Relaxed structures from a DFT study of Be on C's site in SiC (P63mc)

They can include metastable forms and reference structures, such as a clean host or a free molecule. Learned potentials proposed many of the starting structures, and made any amorphous part.

A periodic cell (BeC47Si48), relaxed in r2SCAN:
96
Lattice="0 0 10.0772 9.2335 5.3309 0 0 10.6619 0" pbc="T T T"
Si 0.005 5.32 0.003
Si 3.091 5.335 0.01
Si 6.161 5.329 0.009
Si 1.54 7.99 0.001
Si 4.61 7.999 0.011
Si 3.081 10.661 0.005
Si 6.155 10.665 0.014
Si 4.634 13.33 0.011
Si 7.705 13.322 0.001
C 1.585 2.671 1.822
C 7.66 7.994 1.825
C 0.004 10.617 1.825
C 0.004 5.314 1.896
C 3.085 5.329 1.896
C 6.16 5.326 1.895
C 1.537 7.991 1.891
C 4.609 7.993 1.894
C 3.082 10.659 1.893
C 6.163 10.655 1.903
C 4.636 13.322 1.895
C 7.704 13.321 1.889
Si 0.011 1.756 2.352
Si 1.549 4.418 2.514
Si 4.622 4.435 2.523
Si 0.002 7.094 2.52
Si 3.071 7.104 2.521
Si 6.15 7.105 2.515
Si 7.699 9.735 2.509
Si 1.533 9.777 2.51
Si 4.617 9.767 2.522
Si 3.089 12.44 2.516
Si 6.171 12.431 2.523
Si 7.705 15.104 2.512
Be 9.224 7.411 4.333
C 1.565 4.443 4.414
C 4.618 4.425 4.417
C 7.694 4.45 4.412
C 3.041 7.119 4.413
C 6.042 7.079 4.412
C 7.72 9.693 4.415
C 1.516 9.819 4.411
C 4.616 9.764 4.418
C 3.178 12.426 4.41
C 6.204 12.419 4.416
C 9.232 12.418 4.415
Si 0.015 5.294 5.042
Si 3.087 5.336 5.043
Si 6.138 5.314 5.041
Si 1.512 8.005 5.041
Si 4.56 7.998 5.047
Si 6.159 10.638 5.047
Si 3.085 10.668 5.039
Si 4.67 13.313 5.045
Si 7.715 13.319 5.042
Si 1.716 2.666 5.135
Si 9.196 5.363 5.082
Si 7.477 7.935 5.179
C 0.003 5.321 6.925
C 3.088 5.34 6.928
C 6.156 5.329 6.929
C 1.537 7.998 6.923
C 4.605 8 6.933
C 3.082 10.664 6.927
C 6.159 10.663 6.928
C 4.638 13.329 6.93
C 7.704 13.327 6.926
C 0 0.015 6.95
C 1.596 2.685 7.005
C 7.647 8.003 7.019
Si 0.01 3.548 7.559
Si 3.12 3.575 7.587
Si 1.543 6.215 7.559
Si 4.621 6.225 7.566
Si 7.684 6.213 7.585
Si 0.005 8.879 7.557
Si 3.071 8.889 7.564
Si 6.12 8.904 7.597
Si 7.702 11.546 7.561
Si 1.556 11.558 7.571
Si 4.622 11.556 7.563
Si 6.17 14.215 7.566
C 0.006 3.549 9.448
C 0.007 8.867 9.435
C 3.12 3.571 9.46
C 1.546 6.213 9.456
C 4.627 6.226 9.46
C 7.695 6.21 9.459
C 3.075 8.885 9.457
C 6.131 8.902 9.464
C 1.549 11.544 9.452
C 7.7 11.544 9.457
C 4.622 11.554 9.459
C 6.172 14.215 9.458
Si 1.569 2.672 10.043
Si 7.678 7.999 10.045
Si 0.006 10.642 10.045

A periodic cell (BeC47Si48, atomic moments summing to 1.2 μB), relaxed in r2SCAN:
96
Lattice="0 0 10.0772 9.2335 5.3309 0 0 10.6619 0" pbc="T T T"
Si 6.161 5.333 0.005
Si 1.542 7.989 0.008
Si 4.612 8.001 0.006
Si 3.077 10.665 -0.001
Si 6.152 10.667 0.007
Si 7.698 13.32 0.007
C 1.6 2.701 1.802
C 7.682 8.014 1.842
C 0.009 10.644 1.845
C 0.003 5.328 1.889
C 3.092 5.342 1.881
C 6.165 5.336 1.894
C 1.543 7.997 1.894
C 4.62 8.001 1.89
C 3.079 10.665 1.889
C 6.157 10.667 1.893
C 4.633 13.334 1.881
C 7.701 13.329 1.892
Si 0.052 1.812 2.352
Si 3.089 1.787 2.498
Si 1.554 4.447 2.498
Si 4.624 4.447 2.515
Si 7.707 4.449 2.518
Si 0.003 7.105 2.519
Si 3.082 7.114 2.518
Si 6.166 7.116 2.517
Si 1.533 9.779 2.519
Si 4.617 9.777 2.519
Si 7.694 9.766 2.518
Si 6.162 12.441 2.518
C 4.617 4.441 4.409
C 1.558 4.478 4.396
C 3.072 7.115 4.41
C 6.108 7.104 4.413
Be 9.205 7.082 4.37
C 1.539 9.752 4.417
C 4.606 9.772 4.414
C 7.677 9.781 4.416
C 3.117 12.436 4.395
C 6.157 12.426 4.41
C 9.229 12.428 4.414
C 7.667 15.06 4.415
Si 3.093 5.348 5.033
Si 6.152 5.327 5.036
Si 1.532 7.977 5.043
Si 4.59 8.004 5.041
Si 3.068 10.664 5.034
Si 6.136 10.664 5.043
Si 9.231 10.651 5.034
Si 4.638 13.329 5.033
Si 7.687 13.297 5.042
Si 1.656 2.733 5.055
Si 7.565 8.033 5.134
Si 9.2 15.858 5.14
C 1.55 2.67 6.937
C -0.001 5.326 6.921
C 3.082 5.335 6.917
C 6.155 5.329 6.924
C 1.537 7.987 6.929
C 4.606 7.999 6.928
C 3.074 10.662 6.921
C 6.148 10.662 6.928
C 4.624 13.326 6.917
C 7.693 13.314 6.929
C 7.658 8.008 6.995
C 9.227 15.95 6.998
Si 3.1 3.565 7.55
Si 1.541 6.212 7.557
Si 4.62 6.223 7.559
Si 7.688 6.212 7.572
Si -0.001 8.849 7.587
Si 3.07 8.885 7.56
Si 6.126 8.899 7.585
Si 9.231 8.886 7.553
Si 1.539 11.544 7.554
Si 7.691 11.541 7.561
Si 4.613 11.553 7.557
Si 6.162 14.213 7.558
C 0.006 3.556 9.441
C 3.108 3.57 9.427
C 1.546 11.553 9.441
C 1.545 6.215 9.452
C 4.625 6.227 9.452
C 7.694 6.219 9.456
C 0.004 8.859 9.463
C 3.074 8.887 9.454
C 6.136 8.899 9.461
C 7.696 11.545 9.455
C 4.617 11.556 9.452
C 6.169 14.219 9.452
Si 1.568 2.681 10.027
Si 7.685 8.005 10.05
Si 4.628 2.672 10.071
Si 0.003 5.327 10.076
Si 3.088 5.336 10.071
Si 0.004 10.65 10.05

A periodic cell (BeC47Si48, charge +2), relaxed in r2SCAN:
96
Lattice="0 0 10.0772 9.2335 5.3309 0 0 10.6619 0" pbc="T T T"
Si 1.517 2.665 0.021
Si 9.22 5.342 0.017
Si 3.093 10.65 0.005
C 4.579 8.006 1.843
C 7.589 8.049 1.779
C 6.126 10.679 1.841
C 1.483 2.663 1.926
C 4.588 2.668 1.873
C 3.055 5.333 1.878
C 6.135 5.326 1.865
C 9.201 5.367 1.918
C 1.516 8.014 1.871
C 3.064 10.666 1.879
C 9.223 10.674 1.864
C 7.677 13.338 1.876
Si 6.097 7.11 2.446
Si 7.66 9.81 2.444
Si 3.051 1.775 2.5
Si 1.515 4.442 2.506
Si 4.595 4.441 2.498
Si 7.677 4.451 2.502
Si 3.05 7.113 2.489
Si 9.058 7.194 2.507
Si 1.522 9.79 2.495
Si 4.604 9.775 2.488
Si 6.135 12.447 2.489
Si 9.217 12.448 2.497
C 6.134 7.089 4.342
C 7.7 9.787 4.341
C 1.521 4.394 4.407
C 4.625 4.432 4.396
C 7.726 4.477 4.405
C 0.008 7.101 4.396
C 3.072 7.09 4.388
C 1.581 9.756 4.393
C 4.629 9.761 4.385
C 3.116 12.409 4.397
C 6.175 12.442 4.388
Si 7.729 7.966 4.71
Si 3.088 5.311 5.026
Si 6.158 5.336 5.012
Si 1.549 7.965 5.025
Si 4.617 7.984 4.998
Si 3.111 10.641 5.023
Si 9.228 10.649 5.01
Si 6.165 10.657 4.998
Si 4.648 13.326 5.026
Si 7.712 13.32 5.024
Si 1.685 2.653 5.081
Si 0.079 10.539 5.069
Be 0.1 1.725 6.296
C 7.803 7.928 6.794
C 0.007 5.342 6.9
C 3.073 5.31 6.911
C 6.146 5.314 6.901
C 1.551 7.999 6.911
C 4.637 7.971 6.88
C 3.112 10.64 6.912
C 6.186 10.65 6.88
C 4.621 13.312 6.912
C 7.708 13.338 6.91
C 0.026 0.02 6.959
C 1.542 2.635 6.972
Si 1.549 6.222 7.548
Si 4.612 6.205 7.54
Si 3.105 8.865 7.542
Si 6.18 8.867 7.468
Si 4.647 11.534 7.542
Si 7.703 11.557 7.539
Si 6.157 14.203 7.548
Si 0.013 3.627 7.591
Si 3.106 3.551 7.578
Si 7.634 6.169 7.59
Si 0.014 8.864 7.572
Si 1.648 11.49 7.657
C 6.147 3.551 9.435
C 1.534 6.225 9.434
C 4.607 6.212 9.429
C 7.681 6.222 9.443
C 3.074 8.885 9.428
C 6.151 8.884 9.359
C 9.222 8.891 9.445
C 4.613 11.549 9.428
C 7.694 11.557 9.428
C 3.064 3.549 9.461
C 1.544 11.545 9.492
C 9.229 14.228 9.454
Si 4.609 7.994 10.031
Si 7.658 8.013 10.019
Si 6.152 10.663 10.03
Si 3.065 5.334 10.069
Si 6.134 5.32 10.064
Si 1.536 8 10.065
Si 9.229 10.68 10.064
Si 4.61 13.321 10.067
Si 7.684 13.331 10.066

A periodic cell (BeC47Si48, charge +2, atomic moments summing to 0.9 μB), relaxed in r2SCAN:
96
Lattice="0 0 10.0772 9.2335 5.3309 0 0 10.6619 0" pbc="T T T"
C 7.656 8.011 1.838
C 1.539 2.676 1.88
C 4.611 2.662 1.87
C 3.076 5.336 1.868
C 6.144 5.323 1.867
C 9.217 5.331 1.885
C 1.531 8.005 1.872
C 4.609 7.999 1.855
C 3.074 10.661 1.876
C 6.151 10.657 1.859
C 9.232 10.668 1.868
C 7.69 13.324 1.865
Si 9.195 7.138 2.429
Si 4.605 4.437 2.497
Si 7.673 4.43 2.489
Si 1.538 4.458 2.491
Si 3.071 7.115 2.489
Si 6.131 7.098 2.47
Si 1.53 9.781 2.493
Si 4.614 9.769 2.493
Si 7.69 9.78 2.473
Si 3.077 12.436 2.492
Si 6.15 12.431 2.489
Si 9.227 12.443 2.497
C 4.607 4.433 4.394
C 1.551 4.478 4.386
C 3.075 7.125 4.388
C 6.138 7.08 4.366
C 7.723 9.731 4.37
C 1.513 9.809 4.392
C 4.611 9.768 4.391
C 3.087 12.43 4.388
C 6.159 12.409 4.387
C 9.228 12.434 4.395
C 7.653 15.067 4.384
Si 7.676 7.94 4.913
Si 1.633 2.74 5.007
Si 0.004 5.327 5.013
Si 3.088 5.346 5.019
Si 6.136 5.313 5.013
Si 1.527 7.996 5.021
Si 4.609 8 5.01
Si 6.155 10.637 5.011
Si 3.073 10.664 5.019
Si 4.628 13.319 5.019
Si 7.686 13.296 5.018
Si 9.159 15.9 5.018
Be 0.032 1.759 6.262
C 0.008 0.035 6.934
C 1.523 2.644 6.94
C 0.007 5.345 6.902
C 3.072 5.324 6.905
C 6.143 5.314 6.903
C 7.772 7.948 6.876
C 1.545 8.009 6.904
C 4.636 7.981 6.894
C 3.101 10.647 6.907
C 6.18 10.646 6.894
C 4.614 13.312 6.905
C 7.698 13.333 6.905
Si 1.547 6.231 7.545
Si 4.611 6.21 7.542
Si 3.098 8.873 7.542
Si 6.167 8.877 7.515
Si 4.639 11.536 7.542
Si 7.702 11.556 7.542
Si 6.151 14.201 7.545
Si 0.017 3.635 7.606
Si 3.098 3.556 7.554
Si 7.627 6.166 7.608
Si 0.007 8.87 7.553
Si 1.629 11.503 7.623
C 3.081 3.554 9.439
C 1.54 6.224 9.434
C 4.616 6.215 9.429
C 0.001 8.888 9.437
C 3.082 8.883 9.43
C 6.163 8.879 9.402
C 4.622 11.545 9.431
C 7.698 11.551 9.429
C 6.154 14.211 9.432
C 0.001 3.56 9.456
C 7.686 6.214 9.456
C 1.546 11.547 9.471
Si 4.617 7.991 10.046
Si 7.683 8 10.045
Si 6.161 10.659 10.048
Si 1.545 2.672 10.068
Si 0.001 5.349 10.068
Si 3.076 5.335 10.061
Si 6.136 5.317 10.067
Si 1.543 7.998 10.062
Si 3.096 10.65 10.075
Si 4.62 13.32 10.062
Si 7.69 13.325 10.058
Si 9.228 15.988 10.069

A periodic cell (BeC47Si48, charge +4), relaxed in r2SCAN:
96
Lattice="0 0 10.0772 9.2335 5.3309 0 0 10.6619 0" pbc="T T T"
Si 6.131 5.316 0.003
Si 0.002 5.358 0.003
Si 3.103 10.649 0.003
C 1.548 2.671 1.895
C 4.614 2.664 1.876
C 0 5.339 1.883
C 3.076 5.33 1.875
C 6.148 5.327 1.883
C 1.539 8 1.874
C 4.619 7.996 1.875
C 7.684 8.002 1.896
C 3.085 10.658 1.883
C 6.159 10.66 1.874
C 7.695 13.329 1.876
C 9.232 15.981 1.895
Si 9.232 7.107 2.244
Si 4.607 4.437 2.503
Si 7.671 4.43 2.492
Si 1.537 4.467 2.493
Si -0.001 7.118 2.504
Si 3.076 7.109 2.495
Si 6.133 7.094 2.492
Si 1.56 9.762 2.491
Si 4.625 9.768 2.504
Si 7.695 9.798 2.492
Si 3.097 12.425 2.492
Si 6.155 12.437 2.495
C 4.617 4.443 4.402
C 7.679 4.443 4.392
C 1.529 4.455 4.392
C -0.001 7.109 4.403
C 3.077 7.113 4.395
C 6.148 7.094 4.392
C 1.556 9.777 4.391
C 4.617 9.773 4.403
C 7.705 9.787 4.391
C 3.082 12.423 4.392
C 6.157 12.435 4.395
Si 1.717 2.768 5.04
Si 0 5.348 5.036
Si 3.098 5.346 5.032
Si 6.143 5.323 5.037
Si 1.54 7.972 5.034
Si 4.592 8.007 5.032
Si 7.522 8.097 5.032
Si 0 10.461 5.034
Si 3.092 10.653 5.036
Si 6.134 10.676 5.034
Si 4.638 13.338 5.032
Si 7.692 13.3 5.032
Be 9.227 7.106 6.272
C 0 0.063 6.906
C 1.486 2.634 6.906
C 3.066 5.327 6.913
C 6.135 5.318 6.916
C 0.001 5.356 6.916
C 1.542 8.011 6.914
C 4.626 7.987 6.913
C 7.75 7.964 6.907
C 3.1 10.649 6.916
C 6.17 10.657 6.913
C 4.607 13.318 6.913
C 7.691 13.339 6.913
Si 3.106 3.57 7.559
Si 0.002 3.656 7.619
Si 1.543 6.234 7.56
Si 4.605 6.215 7.56
Si 7.607 6.167 7.621
Si 0 8.858 7.556
Si 3.09 8.876 7.56
Si 6.134 8.897 7.555
Si 1.628 11.5 7.618
Si 4.632 11.545 7.56
Si 7.693 11.564 7.56
Si 6.146 14.207 7.56
C 3.075 3.551 9.44
C 6.152 3.552 9.444
C 1.539 6.226 9.443
C 4.614 6.216 9.444
C 0 8.891 9.438
C 3.084 8.885 9.443
C 6.162 8.881 9.438
C 4.623 11.546 9.443
C 7.699 11.555 9.443
C 0.002 3.562 9.466
C 7.688 6.215 9.467
C 1.548 11.547 9.466
Si 1.55 2.671 10.048
Si 7.685 8.002 10.048
Si 0 10.65 10.047
Si 3.073 5.34 10.067
Si 1.549 7.998 10.067
Si 4.613 7.988 10.067
Si 6.162 10.669 10.067
Si 4.622 13.318 10.067
Si 7.686 13.327 10.067

A periodic cell (BeC47Si48, charge -1, atomic moments summing to 0.6 μB), relaxed in r2SCAN:
96
Lattice="0 0 10.0772 9.2335 5.3309 0 0 10.6619 0" pbc="T T T"
Si 4.628 2.672 0.005
Si 0.002 5.323 0.002
Si 3.091 5.335 0.005
Si 6.163 5.334 0.004
Si 1.54 7.988 0.004
Si 4.614 8.003 0.004
Si 3.072 10.666 0.001
Si 6.15 10.664 0.004
Si 7.7 13.318 0.002
C 1.576 2.685 1.818
C 7.668 8.008 1.827
C 9.231 15.954 1.82
C 0.001 5.322 1.891
C 3.086 5.337 1.889
C 6.161 5.333 1.892
C 1.54 7.991 1.89
C 4.614 8 1.888
C 3.072 10.665 1.89
C 6.154 10.661 1.89
C 4.627 13.328 1.889
C 7.696 13.318 1.887
Si 0.011 1.772 2.391
Si 3.072 1.789 2.517
Si 1.548 4.432 2.517
Si 4.62 4.444 2.52
Si -0.001 7.099 2.52
Si 3.078 7.111 2.522
Si 6.162 7.116 2.517
Si 1.521 9.778 2.514
Si 4.61 9.776 2.52
Si 7.693 9.753 2.517
Si 6.157 12.434 2.522
Si 7.704 15.101 2.514
Be 0.042 1.788 4.382
C 4.617 4.444 4.413
C 1.58 4.502 4.408
C 3.076 7.128 4.412
C 6.103 7.107 4.412
C 1.526 9.765 4.411
C 4.604 9.778 4.413
C 7.684 9.768 4.414
C 6.161 12.42 4.412
C 9.23 12.428 4.413
C 3.131 12.45 4.409
C 7.655 15.044 4.408
Si 0.007 5.313 5.029
Si 6.154 5.328 5.03
Si 3.093 5.358 5.035
Si 1.53 7.99 5.035
Si 4.594 8.01 5.037
Si 3.059 10.68 5.028
Si 6.144 10.656 5.037
Si 4.638 13.328 5.035
Si 7.687 13.294 5.036
Si 1.623 2.736 5.088
Si 7.607 7.992 5.109
Si 9.167 15.907 5.097
C 0.002 5.325 6.92
C 3.09 5.342 6.924
C 6.158 5.331 6.922
C 1.54 7.989 6.923
C 4.61 8.004 6.926
C 3.073 10.666 6.919
C 6.15 10.663 6.924
C 4.631 13.331 6.923
C 7.696 13.315 6.925
C 1.583 2.693 6.984
C 7.667 8.007 6.983
C 9.228 15.96 6.977
Si 1.538 0.898 7.549
Si 0.01 3.55 7.555
Si 3.108 3.571 7.572
Si 1.544 6.212 7.555
Si 4.624 6.228 7.558
Si 7.694 6.216 7.564
Si 0.002 8.859 7.57
Si 3.071 8.889 7.556
Si 6.137 8.897 7.574
Si 7.695 11.54 7.556
Si 4.613 11.556 7.555
Si 6.166 14.215 7.557
C 0.004 3.556 9.445
C 3.115 3.574 9.449
C 7.694 6.217 9.449
C 0.004 8.854 9.446
C 6.135 8.9 9.449
C 1.543 11.55 9.441
C 1.546 6.212 9.453
C 4.627 6.228 9.453
C 3.073 8.887 9.452
C 7.695 11.542 9.452
C 4.615 11.557 9.453
C 6.169 14.218 9.453
Si 1.563 2.678 10.043
Si 7.683 8.004 10.049
Si 0.002 10.642 10.044

A periodic cell (BeC47Si48, charge +1, atomic moments summing to 0.6 μB), relaxed in r2SCAN:
96
Lattice="0 0 10.0772 9.2335 5.3309 0 0 10.6619 0" pbc="T T T"
Si 0.007 5.328 0.003
Si 6.159 5.33 0.01
Si 1.544 7.993 0.001
Si 4.612 7.999 0.017
Si 3.084 10.662 -0.001
Si 6.159 10.669 0.019
Si 7.703 13.324 0
C 1.615 2.687 1.806
C 0.017 10.622 1.836
C 0.009 5.32 1.896
C 3.095 5.336 1.886
C 6.165 5.331 1.898
C 1.545 7.992 1.891
C 4.623 7.995 1.9
C 7.694 7.988 1.867
C 3.089 10.659 1.889
C 6.172 10.655 1.907
C 4.646 13.327 1.886
C 7.709 13.325 1.888
Si 0.084 1.759 2.307
Si 1.56 4.439 2.496
Si 4.627 4.438 2.517
Si 0.007 7.101 2.518
Si 3.081 7.11 2.517
Si 6.161 7.104 2.525
Si 7.71 9.746 2.517
Si 1.546 9.772 2.509
Si 4.624 9.77 2.523
Si 3.108 12.44 2.497
Si 6.177 12.432 2.518
Si 7.704 15.104 2.507
Be 9.146 7.401 4.313
C 4.613 4.431 4.412
C 7.673 4.438 4.408
C 1.563 4.471 4.398
C 3.045 7.128 4.41
C 6.057 7.086 4.423
C 7.723 9.7 4.422
C 1.512 9.816 4.41
C 4.611 9.77 4.419
C 3.142 12.431 4.396
C 6.187 12.415 4.413
C 9.224 12.427 4.414
Si 0.011 5.315 5.048
Si 6.131 5.316 5.048
Si 3.093 5.354 5.041
Si 1.509 8.004 5.044
Si 3.077 10.668 5.042
Si 4.657 13.32 5.04
Si 7.7 13.313 5.045
Si 1.726 2.735 5.089
Si 9.173 5.297 5.089
Si 4.558 8.006 5.055
Si 6.146 10.643 5.055
Si 7.441 7.988 5.233
C 0.002 5.328 6.926
C 3.083 5.343 6.921
C 6.151 5.33 6.931
C 9.224 5.344 6.949
C 1.533 8.002 6.924
C 4.603 8.005 6.94
C 3.079 10.665 6.925
C 6.156 10.661 6.935
C 4.63 13.327 6.921
C 7.697 13.326 6.926
C 1.56 2.676 6.952
C 7.642 8.01 7.048
Si 0.001 3.56 7.564
Si 3.113 3.575 7.561
Si 1.541 6.222 7.561
Si 4.617 6.228 7.569
Si 7.676 6.211 7.593
Si 3.068 8.89 7.568
Si 6.112 8.909 7.62
Si 7.698 11.549 7.566
Si 1.55 11.553 7.558
Si 4.618 11.556 7.564
Si 6.164 14.215 7.566
Si 9.232 14.206 7.561
C 3.116 3.571 9.435
C 0.007 8.87 9.44
C 1.551 11.55 9.441
C 0.012 3.553 9.451
C 1.547 6.217 9.454
C 4.629 6.228 9.459
C 7.698 6.21 9.467
C 3.078 8.886 9.459
C 6.14 8.899 9.488
C 7.701 11.546 9.458
C 4.625 11.553 9.457
C 6.171 14.218 9.455
Si 1.578 2.678 10.024
Si 0.011 10.644 10.041
Si 3.092 5.338 10.076
Si 7.693 7.996 10.056
Si 4.636 13.33 10.076

A periodic cell (BeC47Si48, charge +1, atomic moments summing to 1.8 μB), relaxed in r2SCAN:
96
Lattice="0 0 10.0772 9.2335 5.3309 0 0 10.6619 0" pbc="T T T"
Si 3.084 5.338 0.002
Si 6.156 5.33 0
Si 1.543 7.989 0.001
Si 4.61 7.998 0.001
Si 6.152 10.667 0
Si 4.626 13.328 0.002
Si 7.693 13.319 0.001
C 7.668 8.011 1.85
C 0 10.631 1.85
C 1.566 2.681 1.853
C 0.001 5.328 1.889
C 3.083 5.334 1.887
C 6.158 5.331 1.891
C 1.54 7.991 1.885
C 4.614 7.999 1.886
C 3.076 10.663 1.889
C 6.152 10.664 1.885
C 4.623 13.329 1.887
C 7.696 13.322 1.886
Si 9.232 7.107 2.306
Si 1.544 4.449 2.51
Si 4.617 4.442 2.517
Si 0 7.105 2.516
Si 3.078 7.109 2.515
Si 6.147 7.109 2.51
Si 1.541 9.765 2.508
Si 4.615 9.774 2.516
Si 7.689 9.779 2.508
Si 3.086 12.439 2.51
Si 6.156 12.438 2.515
Si 7.691 15.096 2.51
Be 0 1.771 4.409
C 4.622 4.445 4.412
C 1.557 4.476 4.406
C -0.001 7.103 4.411
C 3.079 7.109 4.408
C 6.117 7.108 4.407
C 1.564 9.735 4.405
C 4.612 9.775 4.411
C 7.675 9.812 4.405
C 3.117 12.436 4.406
C 6.157 12.437 4.408
C 7.676 15.07 4.407
Si 0 5.332 5.04
Si 3.1 5.348 5.042
Si 6.156 5.33 5.041
Si 1.543 7.963 5.043
Si 4.59 8.008 5.041
Si 3.08 10.661 5.04
Si 6.13 10.681 5.043
Si 4.643 13.338 5.042
Si 7.691 13.296 5.041
Si 1.7 2.758 5.11
Si 7.537 8.092 5.105
Si 0.004 10.471 5.108
C 0.002 5.33 6.923
C 3.085 5.335 6.926
C 6.157 5.331 6.923
C 1.541 7.988 6.926
C 4.611 7.999 6.925
C 3.079 10.662 6.923
C 6.151 10.665 6.926
C 4.625 13.33 6.926
C 7.695 13.32 6.925
C 1.559 2.676 6.968
C 7.678 8.007 6.965
C 0.001 10.64 6.966
Si 0.001 3.564 7.559
Si 3.109 3.571 7.576
Si 1.543 6.214 7.561
Si 4.622 6.224 7.561
Si 7.688 6.215 7.558
Si 0.002 8.852 7.574
Si 3.074 8.885 7.56
Si 6.13 8.9 7.573
Si 1.549 11.544 7.559
Si 7.694 11.545 7.56
Si 4.616 11.555 7.561
Si 6.163 14.216 7.561
C 0.002 3.556 9.448
C 7.694 6.218 9.447
C 1.542 11.55 9.448
C 3.098 3.565 9.456
C 1.543 6.215 9.453
C 4.622 6.224 9.453
C 0.002 8.865 9.453
C 3.075 8.887 9.452
C 6.14 8.895 9.453
C 7.696 11.545 9.452
C 4.616 11.554 9.453
C 6.163 14.217 9.453
Si 1.554 2.673 10.042
Si 7.682 8.003 10.039
Si 0 10.646 10.039
Si 0.002 5.331 10.076
Si 3.079 10.662 10.076

A periodic cell (BeC47Si48, charge +3, atomic moments summing to 0.5 μB), relaxed in r2SCAN:
96
Lattice="0 0 10.0772 9.2335 5.3309 0 0 10.6619 0" pbc="T T T"
Si 6.135 5.319 0.01
Si 7.7 8.001 0.004
Si 0.007 10.664 0.005
C 1.589 2.695 1.847
C 0.013 0.013 1.909
C 0.005 5.343 1.878
C 3.09 5.341 1.864
C 6.157 5.331 1.888
C 1.546 8.005 1.879
C 4.631 8 1.877
C 7.711 8.002 1.907
C 3.091 10.66 1.878
C 6.166 10.664 1.878
C 4.631 13.333 1.864
C 7.704 13.338 1.878
Si 0.065 1.817 2.42
Si 4.614 4.441 2.5
Si 7.692 4.446 2.498
Si 1.552 4.471 2.473
Si 0.005 7.12 2.503
Si 3.086 7.116 2.494
Si 6.157 7.104 2.497
Si 1.554 9.775 2.499
Si 4.629 9.773 2.503
Si 7.703 9.787 2.498
Si 3.108 12.436 2.473
Si 6.165 12.442 2.494
C 4.609 4.438 4.398
C 7.671 4.443 4.397
C 1.525 4.458 4.372
C 3.073 7.115 4.394
C 6.146 7.086 4.396
C 1.542 9.794 4.399
C 4.618 9.768 4.402
C 7.713 9.766 4.398
C 3.082 12.418 4.372
C 6.157 12.43 4.393
C 9.23 12.443 4.402
Si 1.602 2.703 4.916
Si 0.002 5.344 5.028
Si 3.081 5.337 5.019
Si 6.135 5.318 5.035
Si 1.533 7.985 5.033
Si 4.596 8.002 5.032
Si 3.09 10.657 5.028
Si 6.142 10.664 5.033
Si 4.621 13.327 5.019
Si 7.689 13.306 5.032
Si 7.545 8.056 5.053
Si 9.21 15.832 5.057
Be 9.179 7.074 6.303
C 1.46 2.62 6.85
C 3.054 5.323 6.9
C 6.126 5.313 6.918
C 9.223 5.37 6.942
C 1.536 8.014 6.915
C 4.624 7.983 6.915
C 7.726 7.965 6.939
C 3.098 10.647 6.912
C 6.17 10.65 6.914
C 9.231 10.686 6.912
C 4.598 13.31 6.9
C 7.687 13.338 6.915
Si 3.079 3.554 7.519
Si 1.538 6.235 7.555
Si 4.594 6.209 7.556
Si 7.596 6.16 7.647
Si 3.088 8.873 7.558
Si 6.138 8.888 7.567
Si 9.231 8.978 7.613
Si 1.619 11.5 7.613
Si 4.631 11.54 7.554
Si 7.69 11.563 7.558
Si 6.136 14.2 7.556
Si 9.228 14.196 7.569
C 3.076 3.553 9.404
C 6.155 3.555 9.441
C 1.541 6.228 9.44
C 4.618 6.218 9.441
C 3.087 8.885 9.443
C 6.169 8.881 9.449
C 4.626 11.547 9.44
C 7.7 11.558 9.443
C 0.008 3.563 9.463
C 7.69 6.216 9.488
C 0.004 8.897 9.45
C 1.55 11.552 9.464
Si 1.558 2.677 10.049
Si 3.076 5.335 10.053
Si 0.003 5.356 10.076
Si 1.548 8.002 10.07
Si 4.62 7.992 10.069
Si 3.101 10.652 10.076
Si 6.165 10.667 10.069
Si 4.619 13.324 10.053
Si 7.692 13.332 10.07
